Relaxed structures from a DFT study of these cases:
- tetrakis(dimethylamido)hafnium adsorbed on amorphous Si2N2O with 1.7 NH2, 3.4 OH and 3.4 NH per nm²
- the reaction Hf(NMe2)4 → HfC8H24N4(H)* (in which the surface's O-H bond parts, with what it took from the surface in brackets; Hf(NMe2)4 = tetrakis(dimethylamido)hafnium) on amorphous Si2N2O with 1.7 NH2, 3.4 OH and 3.4 NH per nm²
- the reaction O-H* + Hf(NMe2)4 → O-Hf(NMe2)3* + HNMe2 (with further changes of bonds; Hf(NMe2)4 = tetrakis(dimethylamido)hafnium) on amorphous Si2N2O with 1.7 NH2, 3.4 OH and 3.4 NH per nm²
- the reaction N-H* + Hf(NMe2)4 → N-Hf(NMe2)3* + HNMe2 (Hf(NMe2)4 = tetrakis(dimethylamido)hafnium) on amorphous Si2N2O with 1.7 NH2, 3.4 OH and 3.4 NH per nm²

They can include metastable forms and reference structures, such as a clean host or a free molecule. Learned potentials proposed many of the starting structures, and made any amorphous part.

A slab (C8H48HfN42O18Si35), relaxed in r2SCAN+rVV10 with the first 43 atoms held:
152
Lattice="10.922 0 0 0.0679 10.7905 0 0 0 35" pbc="T T F"
H 0.708 9.594 6
H 10.115 7.177 6.79
N 0.896 10.101 6.853
H 7.608 5.787 6.981
H 4.85 7.588 7.139
H 3.106 3.447 7.18
H 0.412 4.178 7.15
H 6.426 8.573 7.28
H 3.903 5.499 7.486
H 7.761 3.693 7.649
O 9.733 1.228 7.785
H 4.053 0.94 7.923
N 7.094 8.241 7.956
Si 10.594 10.637 7.956
N 2.712 3.195 8.079
Si 4.576 6.609 8.206
Si 7.427 6.565 8.23
Si 10.137 7.73 8.165
N 9.49 9.339 8.226
N 7.232 0.273 8.261
Si 1.631 9.395 8.302
H 3.095 9.39 8.338
N 7.762 3.068 8.436
Si 1.142 3.917 8.402
H 6.286 0.528 8.525
Si 8.35 1.5 8.583
N 0.922 7.84 8.628
Si 3.59 1.934 8.909
Si 7.85 9.495 8.861
N 6.018 6.035 9.082
N 8.939 6.819 9.06
N 0.775 10.541 9.269
N 3.588 7.161 9.469
O 0.424 2.97 9.571
N 1.164 5.246 9.554
Si 1.85 6.815 9.665
O 4.874 2.335 9.835
O 2.588 1.441 10.069
Si 8.107 3.356 10.133
N 8.503 1.684 10.304
N 9.365 4.446 10.44
Si 9.002 6.091 10.548
Si 0.161 4.258 10.594
Si 1.455 0.441 10.606
N 7.66 9.66 10.603
Si 6.177 5.479 10.744
N 6.691 3.833 10.95
Si 3.834 7.171 11.183
Si 7.774 0.535 11.252
Si 5.578 2.573 11.274
O 10.341 6.601 11.295
N 2.103 7.251 11.346
O 2.446 10.037 11.267
N 7.539 6.297 11.431
O 4.799 5.891 11.5
N 0.416 1.03 11.884
N 6.279 1.124 11.961
O 4.388 8.38 12.116
Si 1.804 8.778 12.058
N 0.134 9.104 12.068
O 4.585 3.36 12.261
N 0.41 4.015 12.322
Si 7.96 9.198 12.302
N 8.794 10.724 12.537
Si 10.418 7.638 12.554
Si 10.46 10.599 12.687
Si 0.806 2.407 12.854
N 8.827 7.919 12.979
Si 8.003 6.401 13.115
N 2.43 2.242 13.282
Si 5.923 0.186 13.418
N 6.618 9.35 13.367
Si 3.657 3.387 13.545
Si 3.992 8.983 13.631
Si 10.773 5.091 13.708
N 0.381 6.757 13.709
N 2.316 8.691 13.706
N 4.314 10.693 13.705
N 9.024 5.187 13.832
O 3.225 4.852 14.055
Si 3.228 1.119 14.343
O 10.912 2.123 14.281
O 10.7 10.456 14.319
N 6.921 6.48 14.384
O 6.579 1.031 14.702
O 6.645 3.789 14.742
Si 6.448 8.112 14.671
N 4.319 2.423 14.831
Si 1.391 7.691 14.771
N 4.771 8.216 14.923
N 0.698 4.548 15.114
Si 7.823 4.891 15.17
Si 0.339 0.839 15.259
Si 5.958 2.432 15.268
H 0.586 3.559 15.294
H 4.249 7.446 15.332
N 2.039 0.631 15.448
H 9.09 2.829 15.382
Si 2.317 5.04 15.427
H 10.802 9.091 15.556
H 7.681 9.626 15.685
N 2.378 6.695 15.772
O 0.538 8.484 15.919
O 7.309 8.77 15.915
N 8.919 3.614 16.006
H 9.848 4.019 16.132
H 2.329 10.692 16.116
H 3.368 3.352 16.315
H 5.411 5.495 16.41
O 10.653 0.902 16.715
O 2.94 4.161 16.652
H 2.246 6.93 16.749
H 7.551 0.38 16.832
N 7.465 5.395 16.909
H 8.371 7.331 16.909
N 6.148 2.467 17.018
H 6.073 7.014 17.036
C 6.107 5.926 17.132
H 9.495 5.988 17.203
H 9.829 1.19 17.251
H 5.494 3.143 17.414
C 8.489 6.365 17.397
H 5.926 1.578 17.457
H 0.262 3.125 17.667
C 7.94 0.173 17.828
H 8.672 10.094 17.751
Hf 8.133 3.385 18.146
H 0.715 4.78 18.121
H 5.758 5.673 18.132
N 8.653 1.33 18.345
C 0.262 3.846 18.485
H 8.394 6.506 18.478
H 7.165 10.653 18.47
N 9.852 4.066 19.013
H 10.058 0.1 19.342
H 0.936 3.448 19.259
C 9.369 0.927 19.561
N 6.824 3.781 19.7
H 6.505 1.693 19.802
H 10.354 5.897 19.948
H 9.938 1.762 19.964
H 6.889 5.864 20.008
H 5.055 2.671 20.113
C 9.934 4.906 20.189
H 8.671 0.579 20.336
C 6.147 2.622 20.258
H 5.302 5.136 20.297
C 6.388 4.973 20.391
H 8.955 5.05 20.642
H 10.594 4.459 20.948
H 6.324 2.534 21.34
H 6.605 4.908 21.468

A slab (C8H48HfN42O18Si35), relaxed in r2SCAN+rVV10 with the first 43 atoms held:
152
Lattice="10.922 0 0 0.0679 10.7905 0 0 0 35" pbc="T T F"
H 0.708 9.594 6
H 10.115 7.177 6.79
N 0.896 10.101 6.853
H 7.608 5.787 6.981
H 4.85 7.588 7.139
H 3.106 3.447 7.18
H 0.412 4.178 7.15
H 6.426 8.573 7.28
H 3.903 5.499 7.486
H 7.761 3.693 7.649
O 9.733 1.228 7.785
H 4.053 0.94 7.923
N 7.094 8.241 7.956
Si 10.594 10.637 7.956
N 2.712 3.195 8.079
Si 4.576 6.609 8.206
Si 7.427 6.565 8.23
Si 10.137 7.73 8.165
N 9.49 9.339 8.226
N 7.232 0.273 8.261
Si 1.631 9.395 8.302
H 3.095 9.39 8.338
N 7.762 3.068 8.436
Si 1.142 3.917 8.402
H 6.286 0.528 8.525
Si 8.35 1.5 8.583
N 0.922 7.84 8.628
Si 3.59 1.934 8.909
Si 7.85 9.495 8.861
N 6.018 6.035 9.082
N 8.939 6.819 9.06
N 0.775 10.541 9.269
N 3.588 7.161 9.469
O 0.424 2.97 9.571
N 1.164 5.246 9.554
Si 1.85 6.815 9.665
O 4.874 2.335 9.835
O 2.588 1.441 10.069
Si 8.107 3.356 10.133
N 8.503 1.684 10.304
N 9.365 4.446 10.44
Si 9.002 6.091 10.548
Si 0.161 4.258 10.594
Si 1.458 0.44 10.607
N 7.65 9.655 10.612
Si 6.162 5.466 10.729
N 6.686 3.828 10.954
Si 3.834 7.178 11.188
Si 7.763 0.534 11.25
Si 5.57 2.562 11.288
O 10.337 6.601 11.297
N 2.103 7.255 11.348
O 2.45 10.036 11.269
N 7.522 6.31 11.385
O 4.795 5.891 11.499
N 0.43 1.039 11.885
N 6.265 1.104 11.96
O 4.389 8.38 12.138
Si 1.804 8.781 12.066
N 0.133 9.105 12.063
O 4.602 3.351 12.307
N 0.417 4.016 12.325
Si 7.956 9.213 12.327
N 8.796 10.731 12.531
Si 10.422 7.64 12.553
Si 10.462 10.609 12.671
Si 0.827 2.412 12.871
Si 7.995 6.417 13.029
N 8.823 7.916 12.972
N 2.447 2.225 13.332
N 6.637 9.347 13.433
Si 5.931 0.195 13.458
Si 3.675 3.368 13.6
Si 10.738 5.075 13.706
N 0.361 6.744 13.71
N 2.306 8.689 13.718
Si 3.984 8.989 13.655
N 8.976 5.156 13.756
N 4.316 10.698 13.761
O 3.172 4.814 14.101
O 10.902 2.136 14.271
N 6.858 6.455 14.279
O 10.715 10.455 14.298
Si 3.239 1.128 14.426
O 6.614 1.056 14.677
Si 6.443 8.104 14.713
Si 1.374 7.681 14.781
N 4.341 2.439 14.913
O 6.715 3.758 14.903
N 4.768 8.217 14.943
Si 7.695 5.056 14.98
N 0.605 4.566 15.148
Si 0.325 0.853 15.225
Si 5.997 2.375 15.41
Si 2.232 5.022 15.449
H 4.239 7.457 15.366
N 2.007 0.658 15.515
H 0.338 3.666 15.516
H 10.769 9.081 15.535
N 2.358 6.677 15.765
O 0.506 8.481 15.911
O 7.349 8.522 16.01
H 2.28 10.726 16.198
H 3.449 3.39 16.314
H 7.721 7.774 16.492
N 8.278 5.271 16.556
H 9.553 0.823 16.671
O 10.509 0.925 16.663
O 2.853 4.092 16.667
H 9.248 5.529 16.676
H 2.37 6.928 16.749
H 5.484 6.457 16.854
N 6.231 2.195 17.085
H 7.978 4.641 17.287
H 6.448 1.257 17.392
H 10.427 3.853 17.536
H 5.54 2.603 17.72
H 5.518 4.892 17.672
C 5.394 5.968 17.835
H 2.566 1.756 17.87
H 10.663 6.514 17.906
H 4.015 8.296 17.939
H 4.022 0.865 18.323
H 0.659 2.865 18.42
H 6.251 6.312 18.437
C 0.072 3.787 18.477
N 4.134 6.247 18.482
C 3.275 1.593 18.685
N 0.917 4.934 18.71
C 4.009 7.645 18.83
C 0.178 6.165 18.855
Hf 2.917 4.696 19.032
N 3.893 2.84 19.094
H 0.833 6.967 19.209
H 10.258 3.653 19.287
H 3.082 7.823 19.381
H 2.734 1.102 19.51
H 4.842 7.98 19.468
H 10.28 6.066 19.584
H 5.61 1.905 19.92
C 4.811 2.612 20.199
H 5.296 3.543 20.503
N 2.852 5.214 21.015
H 4.308 2.196 21.086
H 4.83 5.918 21.083
H 0.857 4.653 21.348
C 3.986 5.732 21.751
C 1.72 5.029 21.9
H 3.74 6.683 22.25
H 1.427 5.973 22.386
H 4.322 5.038 22.537
H 1.945 4.315 22.707

A slab (C8H48HfN42O18Si35), relaxed in r2SCAN+rVV10 with the first 43 atoms held:
152
Lattice="10.922 0 0 0.0679 10.7905 0 0 0 35" pbc="T T F"
H 0.708 9.594 6
H 10.115 7.177 6.79
N 0.896 10.101 6.853
H 7.608 5.787 6.981
H 4.85 7.588 7.139
H 3.106 3.447 7.18
H 0.412 4.178 7.15
H 6.426 8.573 7.28
H 3.903 5.499 7.486
H 7.761 3.693 7.649
O 9.733 1.228 7.785
H 4.053 0.94 7.923
N 7.094 8.241 7.956
Si 10.594 10.637 7.956
N 2.712 3.195 8.079
Si 4.576 6.609 8.206
Si 7.427 6.565 8.23
Si 10.137 7.73 8.165
N 9.49 9.339 8.226
N 7.232 0.273 8.261
Si 1.631 9.395 8.302
H 3.095 9.39 8.338
N 7.762 3.068 8.436
Si 1.142 3.917 8.402
H 6.286 0.528 8.525
Si 8.35 1.5 8.583
N 0.922 7.84 8.628
Si 3.59 1.934 8.909
Si 7.85 9.495 8.861
N 6.018 6.035 9.082
N 8.939 6.819 9.06
N 0.775 10.541 9.269
N 3.588 7.161 9.469
O 0.424 2.97 9.571
N 1.164 5.246 9.554
Si 1.85 6.815 9.665
O 4.874 2.335 9.835
O 2.588 1.441 10.069
Si 8.107 3.356 10.133
N 8.503 1.684 10.304
N 9.365 4.446 10.44
Si 9.002 6.091 10.548
Si 0.161 4.258 10.594
Si 1.454 0.442 10.61
N 7.659 9.661 10.611
Si 6.163 5.467 10.729
N 6.69 3.83 10.951
Si 3.827 7.17 11.185
Si 7.773 0.539 11.263
Si 5.573 2.567 11.284
O 10.325 6.606 11.319
N 2.093 7.248 11.349
O 2.436 10.029 11.273
N 7.524 6.309 11.39
O 4.797 5.893 11.498
N 0.423 1.038 11.887
N 6.272 1.115 11.975
O 4.374 8.377 12.123
Si 1.791 8.774 12.066
N 0.122 9.108 12.087
O 4.597 3.375 12.272
N 0.417 4.036 12.32
Si 7.954 9.206 12.316
N 8.793 10.723 12.549
Si 10.41 7.646 12.578
Si 10.463 10.615 12.703
Si 0.824 2.429 12.853
Si 8.003 6.403 13.035
N 8.809 7.914 12.989
N 2.449 2.242 13.286
Si 5.908 0.167 13.438
N 6.611 9.321 13.39
Si 3.683 3.374 13.573
Si 3.971 8.976 13.638
Si 10.736 5.076 13.727
N 2.298 8.671 13.718
N 4.295 10.677 13.718
N 8.976 5.152 13.773
N 0.336 6.767 13.76
O 3.199 4.825 14.083
O 10.881 2.159 14.235
N 6.847 6.432 14.276
O 10.723 10.468 14.337
Si 3.234 1.128 14.367
O 6.568 0.939 14.734
Si 6.416 8.074 14.663
N 4.374 2.409 14.838
O 6.807 3.658 14.778
Si 1.412 7.662 14.801
N 4.752 8.182 14.913
Si 7.659 5.033 14.972
N 0.632 4.552 15.138
Si 0.323 0.922 15.232
Si 6.021 2.349 15.354
Si 2.267 5 15.441
H 4.215 7.443 15.365
N 2.013 0.675 15.453
H 0.343 3.679 15.548
H 10.979 9.219 15.532
N 2.362 6.656 15.795
O 7.337 8.467 15.962
O 0.626 8.566 15.988
H 7.497 9.412 16.054
H 2.243 0.022 16.208
H 3.404 3.369 16.373
O 10.471 1.123 16.616
N 7.977 5.218 16.624
O 2.843 4.104 16.674
H 2.129 6.838 16.796
H 8.325 6.11 16.942
N 6.293 2.314 17.034
H 4.701 10.104 16.978
H 8.381 4.451 17.142
H 10.513 0.421 17.344
H 9.345 8.775 17.332
H 10.488 6.644 17.468
H 5.982 1.527 17.583
H 6.197 3.175 17.554
H 3.365 1.381 17.671
H 4.213 8.569 17.671
H 8.475 10.276 17.679
H 0.487 5.189 17.824
C 4.238 9.644 17.865
C 9.142 9.512 18.109
N 2.907 10.165 18.11
C 0.199 6.17 18.223
C 2.88 0.787 18.456
N 1.36 6.998 18.501
H 1.873 1.195 18.576
Hf 1.254 9.06 18.57
N 10.372 10.127 18.586
H 4.905 9.825 18.723
H 2.699 5.403 18.864
H 8.586 9.015 18.917
H 10.518 5.986 19.128
H 9.388 1.146 19.185
H 3.435 0.956 19.391
C 2.313 6.304 19.357
C 10 0.336 19.606
H 3.163 6.952 19.59
H 10.916 0.77 20.008
H 1.858 6.001 20.311
H 9.509 10.685 20.442
N 1.559 9.189 20.572
H 3.492 9.971 20.717
H 10.593 8.278 20.792
C 0.521 8.61 21.4
C 2.696 9.594 21.359
H 3.104 8.753 21.941
H 0.884 7.737 21.963
H 0.132 9.332 22.134
H 2.436 10.384 22.081

A slab (C8H48HfN42O18Si35), relaxed in r2SCAN+rVV10 with the first 43 atoms held:
152
Lattice="10.922 0 0 0.0679 10.7905 0 0 0 35" pbc="T T F"
H 0.708 9.594 6
H 10.115 7.177 6.79
N 0.896 10.101 6.853
H 7.608 5.787 6.981
H 4.85 7.588 7.139
H 3.106 3.447 7.18
H 0.412 4.178 7.15
H 6.426 8.573 7.28
H 3.903 5.499 7.486
H 7.761 3.693 7.649
O 9.733 1.228 7.785
H 4.053 0.94 7.923
N 7.094 8.241 7.956
Si 10.594 10.637 7.956
N 2.712 3.195 8.079
Si 4.576 6.609 8.206
Si 7.427 6.565 8.23
Si 10.137 7.73 8.165
N 9.49 9.339 8.226
N 7.232 0.273 8.261
Si 1.631 9.395 8.302
H 3.095 9.39 8.338
N 7.762 3.068 8.436
Si 1.142 3.917 8.402
H 6.286 0.528 8.525
Si 8.35 1.5 8.583
N 0.922 7.84 8.628
Si 3.59 1.934 8.909
Si 7.85 9.495 8.861
N 6.018 6.035 9.082
N 8.939 6.819 9.06
N 0.775 10.541 9.269
N 3.588 7.161 9.469
O 0.424 2.97 9.571
N 1.164 5.246 9.554
Si 1.85 6.815 9.665
O 4.874 2.335 9.835
O 2.588 1.441 10.069
Si 8.107 3.356 10.133
N 8.503 1.684 10.304
N 9.365 4.446 10.44
Si 9.002 6.091 10.548
Si 0.161 4.258 10.594
Si 1.452 0.444 10.609
N 7.655 9.657 10.618
Si 6.16 5.465 10.727
N 6.688 3.828 10.953
Si 3.83 7.178 11.185
Si 7.77 0.536 11.26
Si 5.572 2.561 11.287
O 10.326 6.605 11.318
N 2.096 7.253 11.349
O 2.436 10.035 11.274
N 7.521 6.311 11.378
O 4.795 5.895 11.498
N 0.419 1.041 11.883
N 6.27 1.106 11.971
O 4.383 8.389 12.118
Si 1.789 8.778 12.065
N 0.12 9.111 12.084
O 4.607 3.369 12.29
N 0.422 4.035 12.32
Si 7.95 9.213 12.336
N 8.792 10.729 12.549
Si 10.408 7.649 12.574
Si 10.46 10.618 12.701
Si 0.825 2.425 12.851
Si 7.992 6.409 13.018
N 8.808 7.913 12.989
N 2.45 2.236 13.282
N 6.63 9.328 13.445
Si 5.926 0.179 13.461
Si 3.672 3.378 13.577
Si 3.976 8.986 13.635
Si 10.74 5.08 13.712
N 8.978 5.151 13.745
N 2.301 8.68 13.714
N 4.309 10.688 13.736
N 0.337 6.77 13.754
O 3.167 4.826 14.076
O 10.885 2.165 14.237
N 6.839 6.417 14.252
O 10.724 10.475 14.333
Si 3.231 1.13 14.378
O 6.59 1.016 14.706
Si 6.406 8.055 14.697
Si 1.412 7.671 14.796
N 4.342 2.429 14.868
O 6.717 3.733 14.865
Si 7.689 5.031 14.947
N 4.74 8.177 14.905
Si 0.32 0.924 15.235
N 0.601 4.569 15.152
Si 5.985 2.366 15.383
Si 2.247 5.007 15.443
H 4.192 7.452 15.365
N 2.008 0.678 15.459
H 0.337 3.666 15.517
H 10.966 9.219 15.531
N 2.352 6.661 15.796
O 0.618 8.566 15.98
O 7.235 8.38 16.069
H 2.238 0.05 16.236
H 3.349 3.346 16.331
N 8.262 5.259 16.54
H 7.643 7.591 16.451
O 10.474 1.133 16.62
H 9.267 5.367 16.614
O 2.831 4.102 16.666
H 2.124 6.856 16.796
H 4.65 10.19 16.943
N 6.226 2.235 17.066
H 7.947 4.592 17.233
H 10.507 0.424 17.339
H 9.432 8.719 17.278
H 6.389 1.315 17.448
H 8.514 10.191 17.5
H 4.186 8.648 17.636
H 3.306 1.455 17.684
H 5.683 2.794 17.705
H 0.517 5.25 17.846
H 10.432 6.703 17.779
C 4.21 9.722 17.836
C 9.157 9.47 18.019
N 2.881 10.231 18.118
C 0.275 6.188 18.368
C 2.846 0.85 18.475
N 1.438 7.04 18.527
H 1.836 1.242 18.625
Hf 1.256 9.098 18.592
N 10.347 10.107 18.57
H 4.898 9.902 18.677
H 2.853 5.496 18.819
H 8.553 8.983 18.799
H 9.29 1.101 19.126
H 10.752 5.913 19.337
C 2.471 6.394 19.322
H 3.421 1.017 19.398
H 3.313 7.074 19.482
C 9.903 0.306 19.573
H 10.788 0.764 20.016
H 2.095 6.094 20.311
H 9.385 10.641 20.384
N 1.552 9.254 20.593
H 3.494 10.016 20.719
H 10.577 8.367 20.828
C 0.52 8.672 21.428
C 2.705 9.634 21.368
H 3.117 8.78 21.929
H 0.878 7.781 21.966
H 2.465 10.414 22.108
H 0.156 9.385 22.182

A slab (C8H48HfN42O18Si35), relaxed in r2SCAN+rVV10 with the first 43 atoms held:
152
Lattice="10.922 0 0 0.0679 10.7905 0 0 0 35" pbc="T T F"
H 0.708 9.594 6
H 10.115 7.177 6.79
N 0.896 10.101 6.853
H 7.608 5.787 6.981
H 4.85 7.588 7.139
H 3.106 3.447 7.18
H 0.412 4.178 7.15
H 6.426 8.573 7.28
H 3.903 5.499 7.486
H 7.761 3.693 7.649
O 9.733 1.228 7.785
H 4.053 0.94 7.923
N 7.094 8.241 7.956
Si 10.594 10.637 7.956
N 2.712 3.195 8.079
Si 4.576 6.609 8.206
Si 7.427 6.565 8.23
Si 10.137 7.73 8.165
N 9.49 9.339 8.226
N 7.232 0.273 8.261
Si 1.631 9.395 8.302
H 3.095 9.39 8.338
N 7.762 3.068 8.436
Si 1.142 3.917 8.402
H 6.286 0.528 8.525
Si 8.35 1.5 8.583
N 0.922 7.84 8.628
Si 3.59 1.934 8.909
Si 7.85 9.495 8.861
N 6.018 6.035 9.082
N 8.939 6.819 9.06
N 0.775 10.541 9.269
N 3.588 7.161 9.469
O 0.424 2.97 9.571
N 1.164 5.246 9.554
Si 1.85 6.815 9.665
O 4.874 2.335 9.835
O 2.588 1.441 10.069
Si 8.107 3.356 10.133
N 8.503 1.684 10.304
N 9.365 4.446 10.44
Si 9.002 6.091 10.548
Si 0.161 4.258 10.594
Si 1.463 0.435 10.608
N 7.652 9.658 10.61
Si 6.162 5.465 10.728
N 6.686 3.828 10.955
Si 3.836 7.17 11.187
Si 7.765 0.536 11.252
Si 5.566 2.564 11.293
O 10.341 6.603 11.287
N 2.105 7.251 11.348
O 2.459 10.033 11.27
N 7.518 6.316 11.389
O 4.792 5.88 11.497
N 0.438 1.037 11.885
N 6.263 1.103 11.96
O 4.398 8.364 12.14
Si 1.819 8.777 12.069
N 0.148 9.106 12.067
O 4.604 3.351 12.321
N 0.427 4.009 12.32
Si 7.958 9.216 12.323
Si 10.43 7.642 12.543
N 8.804 10.731 12.529
Si 10.469 10.608 12.673
Si 0.842 2.406 12.87
Si 7.998 6.435 13.03
N 8.833 7.923 12.963
N 2.457 2.212 13.346
N 6.636 9.338 13.419
Si 5.926 0.18 13.451
Si 3.686 3.353 13.626
N 8.974 5.148 13.712
Si 10.732 5.072 13.68
N 0.361 6.736 13.696
N 2.328 8.659 13.718
Si 4.007 8.959 13.666
N 4.316 10.673 13.768
O 3.158 4.79 14.136
O 10.911 2.133 14.268
N 6.909 6.478 14.334
O 10.731 10.453 14.299
Si 3.249 1.11 14.436
O 6.611 1.027 14.676
O 6.732 3.759 14.85
Si 1.386 7.654 14.767
Si 6.484 8.144 14.759
N 4.369 2.408 14.915
Si 7.712 5.048 14.942
N 4.793 8.192 14.958
N 0.544 4.573 15.148
Si 0.331 0.855 15.23
Si 6.035 2.373 15.384
H 4.282 7.418 15.376
N 2.012 0.654 15.533
H 0.291 3.657 15.487
Si 2.189 4.974 15.471
H 10.788 9.07 15.506
N 2.328 6.64 15.79
O 0.524 8.473 15.889
O 7.389 8.645 15.986
H 2.273 10.706 16.201
H 3.285 3.338 16.461
N 8.392 5.082 16.546
H 9.331 5.478 16.489
H 9.515 0.839 16.613
O 10.473 0.945 16.648
O 2.668 4.045 16.715
H 4.922 5.219 16.681
H 2.182 6.894 16.76
H 7.624 8.114 16.829
H 8.526 4.125 16.88
N 6.442 2.289 17.029
H 5.93 6.573 17.199
H 6.269 1.443 17.55
H 6.33 3.117 17.611
C 5.234 5.803 17.558
H 10.096 7.411 17.792
H 4.341 6.327 17.931
H 9.584 9.081 17.869
H 10.846 3.469 18.114
H 10.816 5.235 18.242
N 8.072 7.675 18.348
C 9.466 8.104 18.356
H 7.277 9.625 18.527
N 5.855 4.998 18.595
H 4.416 3.44 18.749
C 10.598 4.307 18.782
Hf 7.751 5.664 18.962
H 6.206 8.336 19.081
C 7.252 8.658 19.051
N 9.221 4.268 19.226
H 9.082 2.153 19.318
C 4.909 4.212 19.355
H 9.872 8.197 19.376
H 0.379 4.256 19.627
H 4.108 4.841 19.77
C 8.932 3.044 19.946
H 7.586 8.818 20.085
H 5.418 3.723 20.189
H 7.894 3.04 20.295
H 5.487 6.651 20.75
H 9.575 2.932 20.833
N 7.469 5.975 20.969
C 6.239 6.501 21.527
H 9.373 5.369 21.607
C 8.445 5.767 22.019
H 6.396 7.465 22.034
H 5.812 5.813 22.274
H 8.679 6.704 22.547
H 8.076 5.06 22.779

A slab (C8H48HfN42O18Si35), relaxed in r2SCAN+rVV10 with the first 43 atoms held:
152
Lattice="10.922 0 0 0.0679 10.7905 0 0 0 35" pbc="T T F"
H 0.708 9.594 6
H 10.115 7.177 6.79
N 0.896 10.101 6.853
H 7.608 5.787 6.981
H 4.85 7.588 7.139
H 3.106 3.447 7.18
H 0.412 4.178 7.15
H 6.426 8.573 7.28
H 3.903 5.499 7.486
H 7.761 3.693 7.649
O 9.733 1.228 7.785
H 4.053 0.94 7.923
N 7.094 8.241 7.956
Si 10.594 10.637 7.956
N 2.712 3.195 8.079
Si 4.576 6.609 8.206
Si 7.427 6.565 8.23
Si 10.137 7.73 8.165
N 9.49 9.339 8.226
N 7.232 0.273 8.261
Si 1.631 9.395 8.302
H 3.095 9.39 8.338
N 7.762 3.068 8.436
Si 1.142 3.917 8.402
H 6.286 0.528 8.525
Si 8.35 1.5 8.583
N 0.922 7.84 8.628
Si 3.59 1.934 8.909
Si 7.85 9.495 8.861
N 6.018 6.035 9.082
N 8.939 6.819 9.06
N 0.775 10.541 9.269
N 3.588 7.161 9.469
O 0.424 2.97 9.571
N 1.164 5.246 9.554
Si 1.85 6.815 9.665
O 4.874 2.335 9.835
O 2.588 1.441 10.069
Si 8.107 3.356 10.133
N 8.503 1.684 10.304
N 9.365 4.446 10.44
Si 9.002 6.091 10.548
Si 0.161 4.258 10.594
Si 1.463 0.435 10.608
N 7.652 9.657 10.61
Si 6.162 5.465 10.728
N 6.686 3.828 10.955
Si 3.836 7.17 11.187
Si 7.764 0.536 11.251
Si 5.566 2.563 11.292
O 10.341 6.602 11.287
N 2.105 7.251 11.348
O 2.46 10.033 11.27
N 7.518 6.316 11.388
O 4.792 5.879 11.497
N 0.439 1.037 11.886
N 6.262 1.102 11.959
O 4.398 8.362 12.142
Si 1.82 8.777 12.07
N 0.149 9.107 12.069
O 4.604 3.35 12.322
N 0.428 4.009 12.32
Si 7.958 9.215 12.322
Si 10.43 7.642 12.543
N 8.803 10.731 12.527
Si 10.468 10.609 12.673
Si 0.843 2.406 12.871
Si 7.999 6.434 13.029
N 8.833 7.922 12.962
N 2.458 2.212 13.347
Si 5.927 0.179 13.45
N 6.636 9.337 13.418
Si 3.687 3.352 13.627
N 8.975 5.147 13.71
Si 10.733 5.072 13.68
N 0.361 6.736 13.696
N 2.328 8.659 13.72
Si 4.008 8.958 13.668
N 4.317 10.672 13.77
O 3.16 4.789 14.137
O 10.912 2.134 14.269
N 6.909 6.477 14.334
O 10.724 10.455 14.3
Si 3.25 1.109 14.437
O 6.616 1.025 14.673
O 6.732 3.757 14.848
Si 1.386 7.654 14.768
Si 6.487 8.144 14.759
N 4.371 2.406 14.916
Si 7.712 5.046 14.941
N 4.795 8.192 14.961
N 0.544 4.573 15.149
Si 0.33 0.854 15.231
Si 6.038 2.37 15.382
H 4.286 7.418 15.379
N 2.012 0.653 15.533
H 0.293 3.656 15.484
Si 2.19 4.974 15.471
H 10.782 9.066 15.508
N 2.328 6.64 15.79
O 0.522 8.472 15.89
O 7.395 8.643 15.984
H 2.272 10.705 16.202
H 3.285 3.338 16.459
N 8.395 5.074 16.544
H 9.336 5.468 16.485
H 9.516 0.829 16.613
O 10.472 0.944 16.649
O 2.671 4.046 16.715
H 4.932 5.209 16.676
H 2.183 6.895 16.761
H 7.64 8.11 16.826
H 8.528 4.114 16.871
N 6.448 2.282 17.026
H 5.947 6.556 17.196
H 6.283 1.432 17.543
H 6.334 3.106 17.612
C 5.245 5.791 17.555
H 10.107 7.377 17.818
H 4.355 6.32 17.925
H 9.621 9.054 17.903
H 10.845 3.442 18.126
H 10.828 5.208 18.249
N 8.076 7.668 18.335
C 9.476 8.074 18.377
H 7.326 9.634 18.523
N 5.86 4.983 18.592
H 4.421 3.426 18.749
C 10.6 4.284 18.79
Hf 7.753 5.655 18.956
H 6.204 8.364 19.015
C 7.258 8.659 19.028
N 9.22 4.257 19.226
H 9.061 2.143 19.309
C 4.91 4.202 19.353
H 9.861 8.148 19.407
H 0.375 4.231 19.641
H 4.107 4.834 19.759
C 8.915 3.033 19.94
H 7.562 8.793 20.075
H 5.415 3.719 20.192
H 7.875 3.037 20.282
H 5.496 6.67 20.722
H 9.55 2.911 20.83
N 7.47 5.977 20.96
C 6.238 6.509 21.507
H 9.363 5.357 21.616
C 8.434 5.762 22.019
H 6.396 7.469 22.021
H 5.796 5.821 22.245
H 8.671 6.698 22.548
H 8.052 5.059 22.776
